Relaxed structures from a DFT study of Rh on Hf's site in HfO2 (P21/c)

They can include metastable forms and reference structures, such as a clean host or a free molecule. Learned potentials proposed many of the starting structures, and made any amorphous part.

A periodic cell (Hf47O96Rh, charge +1, net moment 2 μB), relaxed in HSE06:
144
Lattice="-4.2463 10.3485 -5.2284 4.2463 10.3485 5.2284 11.134 -5.1742 -5.2284" pbc="T T T"
Hf 7.786 7.558 -8.93
O 6.206 6.436 -7.965
O 6.684 3.918 -7.738
O 6.677 9.097 -7.722
O 8.532 1.697 -7.061
O 8.534 6.866 -7.06
O 3.376 6.892 -7.045
Hf 5.115 2.796 -6.771
Hf 5.109 7.979 -6.755
Hf 0.077 8.015 -6.695
Hf 7.351 0.207 -6.328
Hf 2.217 5.386 -6.309
Hf 7.341 5.389 -6.324
Hf 2.233 10.593 -6.307
Hf 7.332 10.566 -6.311
O 9.053 -0.888 -6.021
O 3.919 4.285 -6.037
O 9.047 4.276 -6.004
O -1.182 9.451 -5.996
O 3.928 9.481 -6.019
O 9.041 9.45 -6.008
O 5.765 1.32 -5.352
O 5.772 6.5 -5.369
O 10.894 11.66 -5.373
O 10.906 -3.847 -5.341
O 10.887 1.33 -5.333
O 0.645 6.511 -5.336
O 10.911 6.503 -5.342
O 0.644 11.675 -5.342
O 5.774 11.697 -5.338
O 6.241 3.834 -5.125
O 1.145 9.03 -5.1
O 6.236 9.023 -5.103
O 8.088 0.897 -4.437
O 2.953 6.042 -4.437
O 8.096 6.07 -4.447
O -2.152 11.237 -4.436
O 8.091 11.229 -4.436
O 2.973 11.259 -4.43
Hf 4.666 4.95 -4.163
Hf 9.798 -0.206 -4.135
Hf 9.803 4.967 -4.141
Hf -0.444 10.139 -4.121
Hf 4.665 10.126 -4.122
Hf 9.798 10.124 -4.141
Hf 9.803 15.308 -4.142
Hf 6.913 2.385 -3.706
Hf 12.025 2.368 -3.692
Hf 1.781 7.539 -3.681
Hf 12.038 7.53 -3.706
Hf 6.906 7.55 -3.714
Hf 1.768 12.731 -3.7
Hf 6.904 12.704 -3.698
Hf 12.037 12.722 -3.707
O 8.604 -1.698 -3.405
O 3.479 3.459 -3.415
O 8.594 3.512 -3.366
O 3.487 8.633 -3.407
O -1.642 8.653 -3.397
O 8.608 8.651 -3.39
O -1.644 13.827 -3.404
O 8.607 13.816 -3.409
O 3.45 13.896 -3.378
O 5.345 6.441 -2.798
O 5.348 1.275 -2.736
O 10.45 1.274 -2.716
O 0.187 6.416 -2.728
O 10.458 6.431 -2.724
O 0.217 11.611 -2.725
O 5.321 11.617 -2.726
O 10.461 11.606 -2.743
O 5.294 16.803 -2.726
O 5.793 -1.236 -2.501
O 0.673 3.892 -2.5
O 5.785 3.935 -2.512
O 10.926 3.918 -2.476
O 0.68 9.091 -2.488
O 5.798 9.09 -2.473
O 10.934 9.087 -2.505
O 0.661 14.286 -2.507
O 5.799 14.279 -2.508
O 2.536 1.676 -1.833
O 7.645 1.739 -1.808
O 12.798 1.682 -1.824
O 2.492 6.873 -1.826
O 7.634 6.873 -1.804
O 12.775 6.875 -1.821
O 7.647 12.029 -1.824
O 2.528 12.063 -1.815
O 2.524 17.284 -1.802
Hf -0.894 2.792 -1.522
Hf 4.22 2.798 -1.526
Hf 9.339 2.84 -1.499
Hf 4.238 7.921 -1.509
Hf -0.893 7.974 -1.52
Hf 9.354 7.969 -1.527
Hf 4.235 13.144 -1.521
Hf -0.906 13.15 -1.54
Hf 1.358 0.216 -1.063
Hf 1.321 5.375 -1.081
Hf 6.38 5.399 -1.144
Hf 11.594 5.394 -1.087
Hf 6.472 10.538 -1.08
Hf 1.357 10.559 -1.073
Hf 1.308 15.698 -1.085
O 2.991 4.228 -0.781
O 13.299 4.284 -0.792
O 3.084 9.458 -0.79
O 8.18 9.455 -0.771
O 3.048 14.665 -0.806
O 8.126 4.349 -0.706
O 4.739 6.317 -0.321
O 9.995 6.504 -0.099
O 4.902 11.637 -0.112
O 0.221 3.844 0.121
O 5.376 3.83 0.108
O 10.466 3.863 0.143
O 0.245 9.018 0.128
O 10.499 9.018 0.115
O 0.25 14.195 0.104
O 5.35 14.173 0.11
O 0.236 19.359 0.103
O 5.384 8.852 0.192
O 2.073 6.061 0.789
O 12.328 6.057 0.796
O 2.105 11.213 0.798
O 7.215 11.222 0.793
O 2.089 16.419 0.763
O 7.042 6.294 0.882
Hf 3.807 4.988 1.046
Hf 8.953 4.957 1.115
Hf 3.825 10.079 1.079
Hf 8.946 10.18 1.063
Hf 3.788 15.302 1.091
Hf 11.153 7.554 1.521
Hf 6.014 12.702 1.533
Rh 6.147 7.633 1.772
O 2.606 13.812 1.815
O 2.618 8.648 1.85
O 7.723 8.689 1.882
O 4.526 6.491 2.428
O 4.457 11.547 2.513
O 5.039 9.03 2.733
Hf 3.353 7.963 3.698

A periodic cell (Hf47O96Rh, net moment 1 μB), relaxed in HSE06:
144
Lattice="-4.2463 10.3485 -5.2284 4.2463 10.3485 5.2284 11.134 -5.1742 -5.2284" pbc="T T T"
Hf 7.794 7.559 -8.932
O 6.212 6.436 -7.967
O 6.682 3.917 -7.737
O 6.682 9.099 -7.727
O 8.53 1.698 -7.061
O 8.534 6.873 -7.057
O 3.394 6.885 -7.048
Hf 5.106 2.797 -6.768
Hf 5.114 7.98 -6.759
Hf 0.043 7.984 -6.719
Hf 7.346 0.211 -6.322
Hf 2.22 5.384 -6.314
Hf 7.342 5.39 -6.326
Hf 2.222 10.58 -6.314
Hf 7.335 10.574 -6.312
O 9.05 -0.884 -6.018
O 3.925 4.288 -6.027
O 9.048 4.278 -6.013
O -1.192 9.443 -6.009
O 3.925 9.475 -6.025
O 9.043 9.46 -6.015
O 5.775 6.503 -5.366
O 10.903 11.666 -5.371
O 10.908 -3.847 -5.345
O 5.761 1.325 -5.348
O 10.887 1.331 -5.337
O 0.647 6.5 -5.339
O 10.905 6.502 -5.344
O 0.641 11.667 -5.348
O 5.768 11.696 -5.339
O 6.244 3.839 -5.12
O 1.134 9.017 -5.108
O 6.239 9.025 -5.116
O 8.098 6.068 -4.453
O 8.086 0.899 -4.435
O 2.96 6.047 -4.435
O -2.153 11.234 -4.438
O 2.962 11.241 -4.434
O 8.088 11.243 -4.438
Hf 9.798 -0.205 -4.136
Hf 4.676 4.957 -4.146
Hf 9.802 4.965 -4.142
Hf -0.445 10.134 -4.133
Hf 4.666 10.127 -4.132
Hf 9.799 10.132 -4.147
Hf 9.804 15.307 -4.146
Hf 6.906 2.39 -3.696
Hf 12.027 2.371 -3.693
Hf 1.78 7.538 -3.687
Hf 12.037 7.53 -3.708
Hf 6.908 7.551 -3.717
Hf 1.767 12.722 -3.703
Hf 6.887 12.726 -3.7
Hf 12.035 12.718 -3.71
O 8.605 -1.694 -3.405
O 3.481 3.467 -3.41
O 8.6 3.502 -3.376
O -1.644 8.65 -3.402
O 3.483 8.638 -3.411
O 8.614 8.656 -3.403
O -1.64 13.83 -3.405
O 3.464 13.843 -3.386
O 8.602 13.824 -3.406
O 5.347 6.451 -2.784
O 5.342 1.271 -2.736
O 10.453 1.271 -2.718
O 0.187 6.42 -2.73
O 10.458 6.43 -2.728
O 0.208 11.61 -2.73
O 5.32 11.609 -2.729
O 10.458 11.609 -2.742
O 5.327 16.804 -2.725
O 5.782 -1.242 -2.506
O 0.672 3.899 -2.497
O 5.79 3.94 -2.498
O 10.926 3.918 -2.481
O 0.675 9.091 -2.494
O 5.804 9.093 -2.5
O 10.934 9.092 -2.502
O 0.667 14.289 -2.505
O 5.786 14.281 -2.496
O 2.537 1.684 -1.831
O 7.644 1.73 -1.808
O 12.797 1.692 -1.825
O 2.491 6.876 -1.826
O 7.65 6.883 -1.834
O 12.771 6.875 -1.818
O 7.639 12.04 -1.822
O 2.523 12.052 -1.819
O 2.582 17.187 -1.833
Hf -0.898 2.792 -1.523
Hf 4.231 2.811 -1.522
Hf 9.342 2.84 -1.496
Hf 4.242 7.936 -1.513
Hf -0.892 7.973 -1.525
Hf 9.359 7.975 -1.53
Hf 4.235 13.14 -1.522
Hf -0.899 13.157 -1.538
Hf 1.355 0.218 -1.078
Hf 1.326 5.379 -1.081
Hf 6.414 5.441 -1.087
Hf 11.584 5.388 -1.077
Hf 6.46 10.531 -1.082
Hf 1.35 10.56 -1.075
Hf 1.333 15.718 -1.102
O 2.996 4.239 -0.778
O 13.299 4.286 -0.792
O 3.06 9.452 -0.793
O 8.183 9.464 -0.781
O 3.042 14.629 -0.785
O 8.134 4.331 -0.737
O 4.738 6.346 -0.292
O 10.007 6.515 -0.106
O 4.899 11.646 -0.115
O 0.22 3.844 0.12
O 5.363 3.822 0.114
O 10.459 3.869 0.137
O 5.371 8.9 0.13
O 0.239 9.016 0.125
O 10.498 9.025 0.118
O 0.242 14.19 0.108
O 5.359 14.177 0.118
O 0.238 19.36 0.104
O 2.069 6.058 0.794
O 12.339 6.063 0.794
O 7.111 6.174 0.839
O 2.102 11.22 0.794
O 7.211 11.224 0.792
O 2.092 16.417 0.768
Hf 3.819 4.999 1.055
Hf 8.865 5.001 1.114
Hf 3.833 10.078 1.071
Hf 8.935 10.17 1.068
Hf 3.79 15.297 1.091
Hf 11.152 7.549 1.521
Hf 6.018 12.706 1.533
Rh 6.128 7.634 1.752
O 2.61 8.652 1.842
O 2.601 13.817 1.826
O 7.708 8.668 1.854
O 4.514 6.503 2.449
O 4.454 11.568 2.506
O 5.01 9.066 2.721
Hf 3.365 7.971 3.689

A periodic cell (Hf47O96Rh, charge -1), relaxed in HSE06:
144
Lattice="-4.2463 10.3485 -5.2284 4.2463 10.3485 5.2284 11.134 -5.1742 -5.2284" pbc="T T T"
Hf 7.746 7.484 -8.899
O 6.036 6.604 -8.155
O 6.676 4.007 -7.729
O 6.681 9.12 -7.724
O 8.525 1.716 -7.047
O 8.453 6.811 -7.012
O 3.383 6.887 -7.046
Hf 5.158 2.861 -6.769
Hf 5.149 7.931 -6.777
Hf -0.021 7.97 -6.758
Hf 7.34 0.229 -6.313
Hf 2.217 5.394 -6.313
Hf 2.226 10.548 -6.308
Hf 7.334 10.565 -6.315
Rh 7.427 5.276 -6.056
O 9.05 -0.881 -6.024
O 3.926 4.29 -6.009
O 9.13 4.281 -6.013
O -1.194 9.461 -6.026
O 3.928 9.455 -6.013
O 9.042 9.466 -6.01
O 10.917 -3.868 -5.4
O 5.77 6.475 -5.364
O 5.77 1.346 -5.341
O 10.906 1.323 -5.343
O 0.641 6.502 -5.343
O 10.905 6.492 -5.332
O 0.646 11.677 -5.34
O 5.77 11.678 -5.342
O 10.886 11.683 -5.341
O 6.296 3.832 -5.096
O 1.119 9.011 -5.11
O 6.247 9.014 -5.116
O 8.099 0.898 -4.444
O 2.965 6.056 -4.432
O 8.123 6.075 -4.398
O -2.163 11.219 -4.448
O 2.957 11.226 -4.424
O 8.087 11.235 -4.43
Hf 4.698 4.974 -4.159
Hf 9.8 -0.227 -4.133
Hf 9.83 4.94 -4.137
Hf -0.458 10.13 -4.139
Hf 4.67 10.128 -4.149
Hf 9.802 10.141 -4.137
Hf 9.808 15.349 -4.124
Hf 6.913 2.362 -3.693
Hf 12.036 2.362 -3.699
Hf 1.776 7.542 -3.697
Hf 12.027 7.549 -3.701
Hf 6.893 7.553 -3.725
Hf 1.762 12.719 -3.69
Hf 6.915 12.727 -3.692
Hf 12.021 12.759 -3.691
O 8.555 -1.644 -3.394
O 3.495 3.477 -3.408
O 8.617 3.474 -3.395
O -1.619 8.623 -3.42
O 3.487 8.638 -3.401
O 8.609 8.649 -3.408
O -1.669 13.791 -3.373
O 3.479 13.82 -3.406
O 8.611 13.84 -3.407
O 5.336 1.256 -2.728
O 10.453 1.268 -2.73
O 0.208 6.42 -2.731
O 5.328 6.441 -2.737
O 10.46 6.435 -2.728
O 0.197 11.593 -2.722
O 5.334 11.612 -2.733
O 10.459 11.63 -2.728
O 5.318 16.78 -2.73
O 5.784 -1.255 -2.495
O 0.68 3.915 -2.497
O 5.806 3.924 -2.494
O 10.939 3.917 -2.498
O 0.692 9.085 -2.498
O 5.805 9.098 -2.504
O 10.926 9.104 -2.495
O 0.654 14.245 -2.487
O 5.801 14.272 -2.496
O 2.533 1.701 -1.835
O 7.654 1.7 -1.811
O 12.773 1.708 -1.813
O 2.522 6.871 -1.809
O 7.64 6.884 -1.827
O 12.774 6.886 -1.82
O 2.522 12.051 -1.818
O 7.664 12.069 -1.821
O 2.51 17.219 -1.82
Hf -0.888 2.802 -1.525
Hf 4.239 2.801 -1.53
Hf 9.363 2.803 -1.522
Hf -0.886 7.968 -1.531
Hf 4.237 7.976 -1.525
Hf 9.353 7.98 -1.53
Hf -0.979 13.094 -1.512
Hf 4.231 13.154 -1.529
Hf 1.342 0.213 -1.103
Hf 1.334 5.375 -1.077
Hf 6.459 5.394 -1.087
Hf 11.587 5.397 -1.082
Hf 1.333 10.56 -1.087
Hf 6.472 10.581 -1.101
Hf 1.31 15.726 -1.083
O 3.039 4.271 -0.774
O 8.167 4.292 -0.791
O 13.295 4.3 -0.798
O 3.052 9.469 -0.798
O 8.171 9.471 -0.796
O 3.035 14.64 -0.794
O 4.883 6.497 -0.113
O 9.993 6.511 -0.121
O 4.895 11.682 -0.127
O 0.223 3.823 0.122
O 5.36 3.841 0.125
O 10.485 3.844 0.115
O 0.272 9.007 0.123
O 5.367 9.015 0.111
O 10.483 9.027 0.115
O 0.221 14.186 0.125
O 5.355 14.196 0.115
O 0.239 19.368 0.107
O 2.077 6.034 0.81
O 7.204 6.055 0.793
O 12.296 6.056 0.785
O 2.086 11.232 0.795
O 7.207 11.233 0.788
O 2.064 16.408 0.798
Hf 3.78 4.926 1.113
Hf 8.919 4.962 1.087
Hf 3.798 10.133 1.081
Hf 8.916 10.138 1.086
Hf 3.778 15.314 1.084
Hf 6.011 7.538 1.528
Hf 11.143 7.557 1.532
Hf 6.029 12.73 1.52
O 2.615 8.637 1.817
O 7.723 8.642 1.815
O 2.606 13.819 1.819
O 4.442 6.418 2.502
O 4.46 11.607 2.475
O 4.924 9.087 2.725
Hf 3.347 7.987 3.711

A periodic cell (Hf47O96Rh, charge +1, net moment 2 μB), relaxed in DD-r2SCAN (22% exact exchange):
144
Lattice="-4.2408 10.328 -5.2028 4.2408 10.328 5.2028 11.0645 -5.164 -5.2028" pbc="T T T"
Hf 7.721 7.544 -8.887
O 6.147 6.42 -7.921
O 6.636 3.911 -7.706
O 6.63 9.08 -7.69
O 8.458 1.711 -7.011
O 3.327 6.898 -6.994
O 8.458 6.871 -7.008
Hf 5.073 2.787 -6.738
Hf 0.057 7.992 -6.666
Hf 5.067 7.959 -6.722
Hf 7.296 0.202 -6.297
Hf 2.187 5.372 -6.28
Hf 7.286 5.374 -6.293
Hf 7.278 10.541 -6.282
Hf 2.202 10.567 -6.278
O 9.006 -0.868 -6.008
O 3.898 4.296 -6.026
O 9 4.286 -5.994
O -1.181 9.447 -5.986
O 3.905 9.48 -6.008
O 8.995 9.451 -5.997
O 10.832 -3.839 -5.311
O 5.716 1.319 -5.321
O 10.814 1.329 -5.303
O 0.621 6.5 -5.306
O 5.723 6.488 -5.337
O 10.838 6.491 -5.312
O 10.822 11.638 -5.342
O 0.62 11.653 -5.312
O 5.724 11.674 -5.308
O 6.203 3.824 -5.105
O 1.132 9.009 -5.082
O 6.198 9.002 -5.085
O 8.023 0.875 -4.399
O 2.913 6.01 -4.399
O 8.031 6.038 -4.409
O -2.168 11.193 -4.399
O 2.933 11.217 -4.393
O 8.025 11.186 -4.397
Hf 9.742 -0.203 -4.115
Hf 4.634 4.944 -4.143
Hf 9.746 4.959 -4.122
Hf -0.451 10.121 -4.102
Hf 4.634 10.11 -4.104
Hf 9.741 10.107 -4.121
Hf 9.746 15.28 -4.123
Hf 6.866 2.382 -3.689
Hf 11.955 2.367 -3.675
Hf 1.762 7.528 -3.664
Hf 6.86 7.537 -3.696
Hf 11.968 7.519 -3.689
Hf 1.747 12.707 -3.683
Hf 6.858 12.682 -3.681
Hf 11.967 12.699 -3.69
O 8.567 -1.714 -3.406
O 3.467 3.432 -3.417
O 8.556 3.485 -3.367
O -1.628 8.615 -3.398
O 3.476 8.597 -3.408
O 8.571 8.613 -3.393
O -1.631 13.776 -3.406
O 8.57 13.768 -3.411
O 3.435 13.851 -3.377
O 5.304 6.425 -2.775
O 5.308 1.268 -2.719
O 10.385 1.269 -2.698
O 0.176 6.401 -2.71
O 10.395 6.415 -2.707
O 0.202 11.585 -2.708
O 5.281 11.59 -2.708
O 10.397 11.58 -2.725
O 5.259 16.765 -2.708
O 5.759 -1.235 -2.496
O 0.671 3.886 -2.492
O 5.757 3.927 -2.504
O 10.873 3.911 -2.471
O 0.678 9.074 -2.482
O 5.771 9.073 -2.469
O 10.881 9.07 -2.499
O 0.657 14.259 -2.5
O 5.77 14.25 -2.5
O 2.505 1.692 -1.808
O 12.716 1.698 -1.798
O 7.589 1.752 -1.784
O 2.466 6.878 -1.8
O 7.582 6.874 -1.782
O 12.695 6.88 -1.796
O 7.592 12.023 -1.798
O 2.498 12.057 -1.79
O 2.498 17.258 -1.791
Hf -0.89 2.783 -1.515
Hf 4.199 2.788 -1.52
Hf 9.292 2.828 -1.493
Hf 4.217 7.905 -1.502
Hf 9.307 7.949 -1.521
Hf -0.89 7.954 -1.514
Hf -0.903 13.119 -1.531
Hf 4.212 13.114 -1.513
Hf 1.348 0.21 -1.06
Hf 1.311 5.362 -1.077
Hf 6.349 5.386 -1.136
Hf 11.534 5.378 -1.083
Hf 1.347 10.534 -1.069
Hf 6.434 10.513 -1.074
Hf 1.3 15.665 -1.082
O 2.992 4.241 -0.795
O 13.248 4.295 -0.807
O 3.084 9.458 -0.804
O 8.151 9.453 -0.785
O 3.046 14.654 -0.818
O 8.097 4.351 -0.719
O 4.724 6.322 -0.296
O 9.943 6.493 -0.096
O 4.873 11.619 -0.107
O 0.228 3.833 0.114
O 5.357 3.823 0.103
O 10.424 3.852 0.135
O 0.252 8.997 0.121
O 10.454 8.998 0.109
O 5.333 14.145 0.105
O 0.256 14.164 0.099
O 0.243 19.318 0.096
O 5.372 8.842 0.181
O 2.052 6.029 0.803
O 12.258 6.024 0.808
O 2.086 11.172 0.81
O 7.169 11.179 0.806
O 2.072 16.371 0.772
O 7.02 6.254 0.885
Hf 3.791 4.978 1.045
Hf 8.913 4.951 1.108
Hf 3.812 10.064 1.075
Hf 8.906 10.161 1.058
Hf 3.776 15.275 1.085
Hf 11.103 7.54 1.513
Hf 5.989 12.68 1.524
Rh 6.12 7.608 1.747
O 2.624 8.612 1.822
O 2.614 13.766 1.789
O 7.695 8.651 1.853
O 4.503 6.475 2.423
O 4.437 11.523 2.505
O 5.029 9.014 2.71
Hf 3.351 7.944 3.678

A periodic cell (Hf47O96Rh, net moment 1 μB), relaxed in DD-r2SCAN (22% exact exchange):
144
Lattice="-4.2408 10.328 -5.2028 4.2408 10.328 5.2028 11.0645 -5.164 -5.2028" pbc="T T T"
Hf 7.727 7.541 -8.888
O 6.153 6.417 -7.919
O 6.636 3.908 -7.701
O 6.636 9.079 -7.693
O 8.46 1.706 -7.012
O 3.347 6.889 -6.995
O 8.458 6.876 -7.004
Hf 5.065 2.787 -6.73
Hf 0.014 7.961 -6.706
Hf 5.073 7.958 -6.724
Hf 7.289 0.206 -6.288
Hf 2.19 5.369 -6.286
Hf 7.286 5.372 -6.291
Hf 2.19 10.549 -6.284
Hf 7.281 10.545 -6.281
O 9.003 -0.867 -6.004
O 3.905 4.299 -6.013
O 9.002 4.287 -6.002
O -1.195 9.435 -5.999
O 3.903 9.471 -6.012
O 9 9.461 -6.006
O 10.833 -3.838 -5.313
O 5.713 1.322 -5.314
O 10.817 1.328 -5.308
O 0.619 6.491 -5.316
O 5.724 6.49 -5.325
O 10.831 6.49 -5.314
O 0.618 11.646 -5.317
O 10.826 11.645 -5.332
O 5.718 11.668 -5.308
O 6.206 3.828 -5.097
O 1.117 8.995 -5.092
O 6.202 9.002 -5.094
O 8.023 0.875 -4.397
O 2.917 6.013 -4.394
O 8.031 6.032 -4.412
O -2.169 11.189 -4.4
O 2.92 11.192 -4.395
O 8.022 11.197 -4.397
Hf 9.742 -0.205 -4.116
Hf 4.644 4.949 -4.121
Hf 9.744 4.953 -4.121
Hf -0.452 10.112 -4.115
Hf 4.636 10.109 -4.112
Hf 9.74 10.114 -4.124
Hf 9.747 15.278 -4.123
Hf 6.857 2.382 -3.678
Hf 11.957 2.367 -3.676
Hf 1.763 7.528 -3.673
Hf 6.861 7.534 -3.694
Hf 11.966 7.521 -3.688
Hf 1.75 12.698 -3.685
Hf 6.842 12.705 -3.683
Hf 11.963 12.696 -3.69
O 8.569 -1.713 -3.404
O 3.472 3.437 -3.411
O 8.566 3.465 -3.383
O -1.631 8.613 -3.4
O 3.475 8.6 -3.409
O 8.577 8.614 -3.408
O -1.626 13.775 -3.408
O 3.459 13.786 -3.393
O 8.568 13.774 -3.407
O 5.299 1.257 -2.716
O 10.389 1.261 -2.701
O 0.181 6.406 -2.713
O 5.3 6.43 -2.741
O 10.395 6.413 -2.712
O 0.193 11.579 -2.711
O 5.283 11.58 -2.71
O 10.395 11.581 -2.72
O 5.295 16.758 -2.707
O 5.749 -1.247 -2.498
O 0.672 3.896 -2.489
O 5.766 3.928 -2.489
O 10.875 3.91 -2.479
O 0.676 9.072 -2.488
O 5.776 9.074 -2.488
O 10.88 9.074 -2.495
O 5.763 14.248 -2.487
O 0.664 14.253 -2.497
O 2.528 17.175 -1.851
O 2.504 1.703 -1.802
O 7.588 1.737 -1.783
O 12.711 1.71 -1.796
O 2.473 6.883 -1.794
O 7.601 6.883 -1.815
O 12.693 6.881 -1.794
O 2.491 12.048 -1.792
O 7.585 12.038 -1.794
Hf -0.893 2.785 -1.516
Hf 4.214 2.8 -1.516
Hf 9.298 2.821 -1.495
Hf 4.222 7.924 -1.502
Hf -0.889 7.953 -1.518
Hf 9.312 7.953 -1.522
Hf -0.897 13.121 -1.528
Hf 4.213 13.112 -1.517
Hf 1.343 0.212 -1.075
Hf 1.32 5.367 -1.077
Hf 6.396 5.424 -1.066
Hf 11.525 5.371 -1.075
Hf 1.339 10.535 -1.072
Hf 6.427 10.513 -1.078
Hf 1.316 15.682 -1.096
O 3.013 4.268 -0.799
O 8.114 4.328 -0.764
O 13.25 4.299 -0.806
O 3.065 9.459 -0.806
O 8.156 9.466 -0.803
O 3.041 14.627 -0.807
O 4.754 6.388 -0.212
O 9.963 6.5 -0.106
O 4.869 11.63 -0.108
O 0.232 3.833 0.113
O 5.344 3.816 0.111
O 10.424 3.853 0.125
O 5.364 8.901 0.134
O 0.247 8.995 0.116
O 10.453 9.001 0.113
O 5.34 14.15 0.112
O 0.25 14.162 0.103
O 0.246 19.319 0.1
O 2.052 6.022 0.811
O 12.271 6.029 0.807
O 7.11 6.123 0.824
O 2.08 11.179 0.807
O 7.163 11.18 0.807
O 2.079 16.378 0.766
Hf 3.803 4.981 1.061
Hf 8.829 4.993 1.099
Hf 3.814 10.072 1.073
Hf 8.885 10.134 1.068
Hf 3.78 15.274 1.081
Hf 11.103 7.532 1.512
Hf 5.994 12.687 1.524
Rh 6.06 7.607 1.705
O 2.615 8.613 1.812
O 7.691 8.606 1.807
O 2.609 13.775 1.797
O 4.477 6.471 2.461
O 4.433 11.549 2.499
O 4.985 9.053 2.7
Hf 3.358 7.952 3.674

A periodic cell (Hf47O96Rh, charge -1), relaxed in DD-r2SCAN (22% exact exchange):
144
Lattice="-4.2408 10.328 -5.2028 4.2408 10.328 5.2028 11.0645 -5.164 -5.2028" pbc="T T T"
Hf 7.683 7.474 -8.856
O 5.984 6.585 -8.104
O 6.629 3.999 -7.698
O 6.635 9.103 -7.692
O 8.451 1.734 -6.996
O 8.387 6.814 -6.966
O 3.335 6.894 -6.995
Hf 5.115 2.851 -6.735
Hf 5.105 7.916 -6.741
Hf -0.037 7.953 -6.724
Hf 7.286 0.226 -6.284
Hf 2.188 5.381 -6.283
Hf 2.196 10.526 -6.278
Hf 7.28 10.542 -6.286
O 9.005 -0.858 -6.014
O 3.904 4.301 -5.998
O 9.08 4.29 -5.998
Rh 7.375 5.269 -6.03
O -1.189 9.464 -6.014
O 3.906 9.458 -6.001
O 8.997 9.467 -5.999
O 10.844 -3.856 -5.368
O 5.72 1.344 -5.311
O 10.832 1.325 -5.312
O 0.618 6.493 -5.312
O 5.721 6.468 -5.333
O 10.833 6.483 -5.302
O 0.623 11.657 -5.31
O 5.722 11.659 -5.312
O 10.813 11.664 -5.31
O 6.254 3.819 -5.077
O 1.107 8.993 -5.09
O 6.21 8.997 -5.097
O 8.035 0.88 -4.407
O 2.926 6.025 -4.394
O 8.061 6.048 -4.362
O -2.174 11.182 -4.413
O 2.918 11.186 -4.385
O 8.023 11.194 -4.392
Hf 9.744 -0.221 -4.114
Hf 9.775 4.934 -4.116
Hf 4.666 4.968 -4.14
Hf -0.464 10.115 -4.119
Hf 4.639 10.114 -4.128
Hf 9.745 10.126 -4.117
Hf 9.753 15.321 -4.104
Hf 6.868 2.362 -3.676
Hf 11.967 2.362 -3.681
Hf 1.757 7.532 -3.681
Hf 6.849 7.543 -3.708
Hf 11.958 7.539 -3.684
Hf 1.744 12.699 -3.673
Hf 6.871 12.706 -3.675
Hf 11.951 12.74 -3.673
O 8.518 -1.657 -3.394
O 3.484 3.452 -3.409
O 8.579 3.451 -3.395
O -1.606 8.591 -3.42
O 3.476 8.603 -3.403
O 8.573 8.615 -3.409
O -1.655 13.749 -3.374
O 3.468 13.775 -3.407
O 8.575 13.793 -3.409
O 5.298 1.253 -2.71
O 10.39 1.265 -2.713
O 0.195 6.407 -2.713
O 5.291 6.427 -2.719
O 10.397 6.421 -2.71
O 0.185 11.57 -2.705
O 5.295 11.589 -2.715
O 10.396 11.604 -2.711
O 5.28 16.746 -2.712
O 5.757 -1.249 -2.488
O 0.678 3.91 -2.49
O 5.779 3.92 -2.487
O 10.887 3.912 -2.491
O 0.689 9.071 -2.491
O 5.778 9.083 -2.498
O 10.874 9.088 -2.489
O 0.653 14.221 -2.48
O 5.774 14.247 -2.49
O 2.504 1.718 -1.811
O 7.6 1.717 -1.785
O 12.694 1.725 -1.788
O 2.492 6.878 -1.784
O 7.587 6.89 -1.802
O 12.695 6.893 -1.794
O 2.493 12.048 -1.791
O 7.61 12.064 -1.796
O 2.481 17.207 -1.795
Hf -0.884 2.794 -1.519
Hf 4.217 2.794 -1.523
Hf 9.316 2.796 -1.515
Hf -0.883 7.951 -1.523
Hf 4.215 7.957 -1.518
Hf 9.307 7.962 -1.523
Hf -0.972 13.069 -1.506
Hf 4.21 13.127 -1.522
Hf 1.333 0.212 -1.099
Hf 1.324 5.363 -1.073
Hf 6.425 5.381 -1.083
Hf 11.529 5.384 -1.077
Hf 1.324 10.537 -1.083
Hf 6.437 10.557 -1.096
Hf 1.301 15.694 -1.078
O 3.037 4.283 -0.788
O 8.141 4.304 -0.804
O 13.244 4.312 -0.813
O 3.051 9.472 -0.812
O 8.144 9.472 -0.81
O 3.034 14.633 -0.808
O 4.853 6.487 -0.108
O 9.941 6.501 -0.115
O 4.867 11.662 -0.122
O 0.231 3.816 0.115
O 5.343 3.833 0.118
O 10.443 3.836 0.109
O 0.278 8.989 0.117
O 5.35 8.996 0.104
O 10.441 9.008 0.108
O 0.229 14.157 0.118
O 5.338 14.168 0.109
O 0.247 19.33 0.1
O 2.058 6.005 0.821
O 7.159 6.026 0.806
O 12.229 6.026 0.799
O 2.066 11.191 0.809
O 7.162 11.192 0.801
O 2.045 16.359 0.811
Hf 3.768 4.922 1.106
Hf 8.882 4.956 1.081
Hf 3.787 10.118 1.075
Hf 8.88 10.122 1.08
Hf 3.767 15.288 1.079
Hf 5.987 7.528 1.519
Hf 11.094 7.546 1.524
Hf 6.005 12.709 1.511
O 2.623 8.601 1.789
O 7.707 8.607 1.789
O 2.615 13.772 1.792
O 4.423 6.406 2.494
O 4.441 11.584 2.468
O 4.916 9.073 2.705
Hf 3.346 7.969 3.692
